Relaxed surfaces of BaCaY2F10 (I4/mmm)

Miller indices refer to the conventional cell with roughly a = 8.1 Å, c = 11.8 Å. A slab's termination, or an adsorbate's site, needn't be the most stable one. Unless it was free, the lattice is the bulk crystal's, which may come from another functional.

A (101) slab (4 Ba, 4 Ca, 40 F and 8 Y atoms), relaxed in r2SCAN+rVV10:
56
Lattice="8.1254 0 0 -4.0627 7.0687 0 0 0 27.6137" pbc="T T F"
F 1.815 0.965 7.878
F 6.31 0.965 7.878
F 4.063 5.142 7.854
F -1.548 3.934 8.177
F 1.548 3.934 8.177
F 0 6.379 8.178
Ca 0 2.28 8.701
Y -2.15 5.973 8.737
Y 2.15 5.973 8.737
Ba 4.063 2.227 8.892
F 4.063 7.055 9.56
F 2.692 0.036 10.428
F 5.434 0.036 10.428
F 1.408 2.397 10.49
F 6.717 2.397 10.49
F -2.741 4.769 10.501
F 2.741 4.769 10.501
F 4.063 2.418 11.522
Ba 0 0.015 12.177
Ca 4.063 0.098 12.214
Y 2.122 3.506 12.213
Y 6.004 3.506 12.213
F 0 3.128 12.716
F -1.387 5.478 12.747
F 1.387 5.478 12.747
F 4.063 4.518 13.008
F 2.182 1.344 13.062
F 5.943 1.344 13.062
F 4.063 0.279 14.605
F 2.182 3.453 14.552
F 5.943 3.453 14.552
F 0 1.669 14.898
F -2.676 6.388 14.866
F 2.676 6.388 14.866
Y 2.122 1.291 15.401
Y 6.004 1.291 15.401
Ca 4.063 4.7 15.4
Ba 0 4.783 15.436
F 4.063 2.379 16.091
F 2.741 0.029 17.113
F 5.384 0.029 17.113
F 1.408 2.4 17.124
F 6.717 2.4 17.124
F -2.692 4.762 17.185
F 2.692 4.762 17.185
F 0 4.811 18.054
Ba 4.063 2.57 18.721
Ca 0 2.518 18.913
Y -1.913 5.893 18.877
Y 1.913 5.893 18.877
F 1.548 0.863 19.437
F 6.577 0.863 19.437
F 4.063 5.487 19.435
F -1.815 3.833 19.736
F 1.815 3.833 19.736
F 0 6.724 19.76

A (213) slab (8 Ba, 8 Ca, 80 F and 16 Y atoms), relaxed in r2SCAN+rVV10 with the first 56 atoms held:
112
Lattice="8.153 0 0 4.0489 17.712 0 0 0 29.0883" pbc="T T F"
F 2.25 5.94 12.238
F 5.958 5.955 12.173
F 5.459 0.679 12.343
F 5.475 12.454 12.327
F 2.734 0.637 12.367
F 10.902 12.481 12.368
F 4.125 14.968 12.434
Y 4.104 7.315 12.529
Ba 8.181 7.449 12.561
Ca 10.269 16.29 12.622
Y 6.032 16.282 12.655
F 4.125 17.557 13.046
F 8.249 4.348 13.189
F 6.855 10.258 13.164
F 9.506 10.231 13.279
F 8.112 16.141 13.254
F 4.083 2.932 13.398
Y 2.176 4.206 13.788
Ca 6.093 4.199 13.821
Ba 8.181 13.04 13.883
Y 4.104 13.173 13.914
F 4.083 5.521 14.01
F 1.426 2.14 14.076
F 6.853 2.097 14.101
F 2.734 8.034 14.117
F 5.459 8.007 14.076
F 5.958 14.549 14.205
F 10.403 14.533 14.271
F 5.958 17.138 14.818
F 10.403 17.122 14.883
F 1.426 5.925 14.971
F 6.853 5.952 15.012
F 2.734 11.819 15.012
F 5.459 11.862 14.987
F 8.229 8.438 15.078
Y 8.208 0.786 15.174
Ba 4.132 0.919 15.205
Ca 6.22 9.761 15.267
Y 10.136 9.753 15.3
F 8.229 11.027 15.691
F 2.806 3.729 15.809
F 8.249 15.531 15.834
F 5.458 3.701 15.924
F 4.064 9.611 15.899
F 4.083 14.114 16.042
Y 10.329 15.389 16.433
Ba 4.132 6.511 16.528
Ca 6.093 15.381 16.466
Y 8.208 6.644 16.559
F 1.41 1.478 16.72
F 6.853 13.28 16.746
F 9.579 13.323 16.721
F 4.083 16.703 16.655
F 6.838 1.505 16.762
F 1.909 8.019 16.85
F 6.354 8.004 16.915
F 8.332 17.308 7.863
F 4.028 15.956 8.106
Ca 6.074 17.182 8.602
Y 10.371 17.174 8.619
F 8.124 0.782 8.661
F 6.738 15.013 8.809
F 9.678 15.06 8.83
F 6.469 12.321 9.54
F 9.889 12.403 9.528
F 5.586 1.236 9.711
F 2.723 1.311 9.707
Y 8.173 13.781 9.912
Ba 4.009 13.879 10.012
F 4.17 11.046 10.433
F 5.423 16.741 10.638
F 10.957 16.731 10.589
F 8.081 9.538 10.687
Y 6.251 10.723 11.149
Ca 10.114 10.699 11.148
Ba 8.122 1.829 11.293
Y 4.113 1.995 11.276
F 2.646 8.538 11.422
F 5.478 8.649 11.37
F 9.504 14.534 11.449
F 5.912 3.255 11.507
F 8.131 12.074 11.471
F 6.8 14.558 11.476
F 2.273 3.273 11.618
F 10.04 10.687 17.47
F 4.181 1.886 17.617
F 6.4 10.704 17.581
F 6.857 17.138 17.639
F 9.561 17.113 17.612
F 6.834 5.31 17.719
F 1.513 5.422 17.666
Y 8.199 11.964 17.813
Ba 4.19 12.13 17.796
Y 6.061 3.236 17.939
Ca 2.198 3.261 17.94
F 4.231 4.421 18.401
F 5.404 14.94 18.5
F 10.938 14.93 18.45
F 8.142 2.913 18.655
Ba 0.151 0.08 19.076
Y 4.139 0.178 19.176
F 9.589 12.648 19.381
F 6.726 12.723 19.378
F 5.843 1.638 19.548
F 2.423 1.556 19.56
F 6.684 16.612 20.258
F 9.623 16.658 20.279
F 4.188 13.178 20.427
Y 5.991 14.497 20.469
Ca 10.287 14.489 20.487
F 4.18 15.715 20.982
F 8.029 14.363 21.225

A (211) slab (6 Ba, 6 Ca, 60 F and 12 Y atoms), relaxed in r2SCAN+rVV10 with the first 28 atoms held:
84
Lattice="8.153 0 0 -3.9937 13.5117 0 0 0 27.227" pbc="T T F"
F 0.076 5.135 12.296
F 4.2 8.579 12.444
F -2.639 13.129 12.393
F 2.789 13.144 12.44
F 2.734 4.111 12.493
F 5.459 4.066 12.511
Ba 0.028 2.468 12.747
Y -1.873 9.136 12.705
Ca 2.044 9.167 12.72
Y 4.104 2.41 12.871
F -1.799 6.844 13.098
F 1.909 6.783 13.07
F 4.125 0.134 13.355
F -1.243 11.015 13.588
F 1.409 11.122 13.639
F 0.034 8.491 13.872
F 5.958 1.782 14.129
F 2.25 1.842 14.157
Y 0.055 6.216 14.356
Ba 4.132 6.157 14.48
Ca -1.878 12.97 14.507
Y 2.038 13.001 14.521
F 1.426 4.514 14.734
F -1.3 4.56 14.716
F 8.112 0.047 14.783
F -2.623 8.993 14.787
F 2.804 9.008 14.834
F 4.083 3.49 14.931
F -0.098 1.829 8.042
F -1.711 8.33 8.192
F 1.8 8.297 8.187
F 4.186 1.793 8.656
F 4.175 11.303 8.899
F 0.09 10.65 9.09
Ca 1.93 1.767 9.21
Y 6.273 1.77 9.239
Y 0.045 8.569 9.346
Ba 4.111 8.901 9.327
F -2.077 13.121 9.706
F 2.233 13.154 9.685
F 6.592 3.791 9.875
F 1.664 3.894 9.884
F 0.087 6.305 9.936
F -0.027 1.275 10.532
F 4.038 6.02 10.588
F -1.835 7.931 10.745
F 1.951 7.883 10.731
Y 4.177 12.395 10.747
Ca 6.247 5.632 11.026
Y 1.935 5.657 11.037
Ba 0.022 12.233 11.068
F -2.553 10.629 11.175
F 2.775 10.668 11.151
F 2.744 1.73 11.329
F 5.493 1.71 11.309
F 0.042 9.523 11.481
F 0.123 12.614 15.746
F -1.334 6.916 15.918
F 1.415 6.895 15.898
F -2.61 11.469 16.076
F 2.718 11.508 16.052
Y 2.224 2.968 16.19
Ca 6.065 2.994 16.201
Ba 0.143 9.904 16.159
F 2.208 0.743 16.496
F 5.994 0.694 16.482
Y 4.142 9.742 16.48
F 0.122 2.605 16.639
F 4.187 7.351 16.695
F 4.072 2.32 17.291
F 2.495 4.731 17.343
F 5.72 4.835 17.352
F -2.068 8.983 17.542
F 2.243 9.016 17.521
Y 4.114 0.057 17.881
Ba 4.208 13.236 17.9
Ca 2.229 6.859 18.017
Y 6.039 6.855 17.988
F 0.075 11.487 18.137
F 4.143 10.834 18.328
F -0.027 6.832 18.571
F 2.359 0.328 19.04
F 5.87 0.296 19.035
F 4.258 6.796 19.184

A (101) slab (6 Ba, 6 Ca, 60 F and 12 Y atoms), relaxed in r2SCAN+rVV10 with the first 34 atoms held:
84
Lattice="8.1254 0 0 -4.0627 7.0687 0 0 0 34.263" pbc="T T F"
F 4.063 4.537 13.01
F 2.181 1.342 13.064
F 5.944 1.342 13.064
F 2.181 3.456 14.549
F 5.944 3.456 14.549
F 4.063 0.26 14.604
F 0 1.644 14.881
F -2.662 6.374 14.888
F 2.662 6.374 14.888
Y 2.128 1.287 15.39
Y 5.997 1.287 15.39
Ca 4.063 4.692 15.418
Ba 0 4.765 15.469
F 4.063 2.375 16.089
F 2.75 0.064 17.131
F 5.375 0.064 17.131
F 1.4 2.431 17.083
F 6.725 2.431 17.083
F -2.662 4.765 17.18
F 2.662 4.765 17.18
F 0 4.821 18.174
Ba 4.063 2.43 18.794
Ca 0 2.504 18.845
Y -1.935 5.909 18.873
Y 1.935 5.909 18.873
F 1.4 0.822 19.375
F 6.725 0.822 19.375
F 4.063 5.552 19.382
F -1.881 3.74 19.714
F 1.881 3.74 19.714
F 0 6.936 19.659
F -1.881 5.854 21.199
F 1.881 5.854 21.199
F 0 2.659 21.253
F 4.063 5.143 7.849
F 1.817 0.966 7.881
F 6.308 0.966 7.881
F -1.55 3.931 8.18
F 1.55 3.931 8.18
F 0 6.373 8.174
Ca 0 2.281 8.708
Y -2.15 5.973 8.736
Y 2.15 5.973 8.736
Ba 4.063 2.23 8.894
F 4.063 7.054 9.558
F 2.694 0.037 10.423
F 5.431 0.037 10.423
F 1.405 2.395 10.501
F 6.721 2.395 10.501
F -2.741 4.768 10.498
F 2.741 4.768 10.498
F 4.063 2.422 11.531
Ba 0 0.021 12.173
Ca 4.063 0.099 12.212
Y 2.122 3.514 12.217
Y 6.003 3.514 12.217
F 0 3.142 12.725
F -1.393 5.488 12.742
F 1.393 5.488 12.742
F 2.67 1.708 21.521
F 5.455 1.708 21.521
F 4.063 4.054 21.538
Y -1.94 3.682 22.046
Y 1.94 3.682 22.046
Ca 4.063 0.029 22.051
Ba 0 0.106 22.09
F 0 4.774 22.732
F 2.694 0.09 23.84
F 5.431 0.09 23.84
F -1.322 2.428 23.765
F 1.322 2.428 23.765
F -2.658 4.801 23.762
F 2.658 4.801 23.762
F 0 0.142 24.705
Ba 0 4.965 25.369
Y 1.913 1.223 25.527
Y 6.213 1.223 25.527
Ca 4.063 4.915 25.555
F 4.063 0.823 26.089
F 2.513 3.265 26.083
F 5.613 3.265 26.083
F 0 2.053 26.414
F -2.246 6.23 26.382
F 2.246 6.23 26.382
